Relaxed surfaces of Cs2SiO2S (C2/m)

Miller indices refer to the conventional cell with roughly a = 13.5 Å, b = 6.8 Å, c = 9.5 Å, beta = 129.9°. A slab's termination, or an adsorbate's site, needn't be the most stable one. Unless it was free, the lattice is the bulk crystal's, which may come from another functional.

A (11-1) slab (8 Cs, 8 O, 4 S and 4 Si atoms), relaxed in r2SCAN+rVV10 with the first 8 atoms held:
24
Lattice="7.3644 0 0 0.8327 7.7792 0 0 0 26.019" pbc="T T F"
O 6.119 6.035 11.263
O 6.304 0.811 11.583
Cs 4.542 3.334 11.785
Cs 2.294 7.359 12.43
Cs 0.593 3.042 13.589
Cs 5.71 7.068 14.233
O 3.116 1.812 14.436
O 4.133 4.367 14.756
Cs 3.835 5.506 8.259
Cs 0.342 1.874 8.942
O 6.226 4.356 9.12
O 7.246 6.94 9.383
S 3.683 0.63 9.889
Si 7.064 5.372 9.992
S 1.531 4.576 10.641
Si 6.304 7.616 10.639
Si 3.948 2.786 15.38
S 1.356 5.825 15.378
Si 3.188 5.03 16.027
S 5.737 1.992 16.13
O 3.006 3.461 16.636
O 4.027 6.045 16.898
Cs 1.713 0.749 17.077
Cs 6.417 4.896 17.76

A (010) slab (16 Cs, 16 O, 8 S and 8 Si atoms), relaxed in r2SCAN+rVV10:
48
Lattice="9.0816 0 0 0.768 10.1287 0 0 0 28.8437" pbc="T T F"
O 0 0 8.317
Cs 5.766 1.417 9.238
Cs 4.084 8.712 9.238
Si 0.619 1.059 9.473
S 8.701 2.909 9.459
Cs 2.677 4.114 9.523
Cs 7.173 6.015 9.523
S 1.148 7.22 9.459
Si 9.231 9.069 9.473
O 2.202 1.189 9.559
O 7.648 8.939 9.559
O 0 0 10.683
O 4.925 5.064 11.489
S 5.257 2.164 12.621
S 4.593 7.964 12.621
O 2.702 3.931 12.684
Si 4.285 4.016 12.678
Si 5.565 6.113 12.678
O 7.148 6.197 12.684
Cs 2.131 0.879 12.764
Cs 8.383 3.513 12.818
Cs 1.467 6.616 12.818
Cs 7.719 9.249 12.764
O 4.925 5.064 13.866
O 0 0 14.978
Cs 5.624 1.551 16.026
Cs 4.226 8.577 16.026
Cs 2.794 4.185 16.08
Cs 7.056 5.944 16.08
Si 0.64 1.049 16.166
O 2.223 1.133 16.159
S 8.75 2.9 16.223
S 1.1 7.229 16.223
O 7.627 8.996 16.159
Si 9.21 9.08 16.166
O 0 0 17.354
O 4.925 5.064 18.16
Cs 2.248 0.95 19.321
O 2.723 3.875 19.285
O 7.126 6.254 19.285
Cs 7.602 9.178 19.321
S 5.305 2.155 19.385
Si 4.306 4.005 19.37
Si 5.544 6.124 19.37
S 4.544 7.973 19.385
Cs 8.241 3.647 19.606
Cs 1.609 6.481 19.606
O 4.925 5.064 20.526

A (110) slab (8 Cs, 8 O, 4 S and 4 Si atoms), relaxed in r2SCAN+rVV10 with the first 12 atoms held:
24
Lattice="7.3644 0 0 -2.2384 7.4966 0 0 0 26.5947" pbc="T T F"
O -1.178 4.073 11.125
Si -0.347 5.422 11.075
Cs 4.533 1.08 11.34
O -1.245 6.818 11.485
S 1.476 5.353 12.1
Cs 0.584 2.177 12.802
Cs 4.542 5.32 13.793
S 3.65 2.143 14.495
O 6.371 0.679 15.109
Cs 0.593 6.417 15.254
Si 5.473 2.075 15.52
O 6.304 3.423 15.469
Cs 0.235 3.179 8.437
S 6.757 0.03 8.839
O -0.139 6.071 9.523
Cs 3.682 4.424 9.685
O 1.966 1.367 9.941
Si -1.045 7.474 9.899
Si 6.171 0.023 16.696
O 3.16 6.13 16.653
Cs 1.444 3.072 16.909
O 5.265 1.426 17.072
S -1.631 7.467 17.756
Cs 4.891 4.318 18.158

A (001) slab (8 Cs, 8 O, 4 S and 4 Si atoms), relaxed in r2SCAN+rVV10:
24
Lattice="6.7255 0 0 -3.3628 6.5519 0 0 0 28.2866" pbc="T T F"
O 3.363 5.255 8.368
Cs 0 5.096 8.626
Cs 3.363 2.524 8.731
S 0 1.769 8.912
Si 3.363 6.326 9.52
O -2.172 6.014 10.72
O 2.172 6.014 10.72
Si 3.363 5.52 11.841
S 3.363 3.437 12.073
Cs 0 2.622 12.305
Cs 0 6.531 12.914
O 3.363 6.354 13.189
O 0 4.38 15.097
Cs 3.363 4.203 15.373
Cs 0 1.56 15.982
S 3.363 0.745 16.213
Si 0 5.214 16.445
O -1.19 4.72 17.567
O 1.19 4.72 17.567
Si 0 4.408 18.767
S 0 2.413 19.374
Cs 3.363 1.657 19.556
Cs 3.363 5.638 19.661
O 0 5.479 19.919
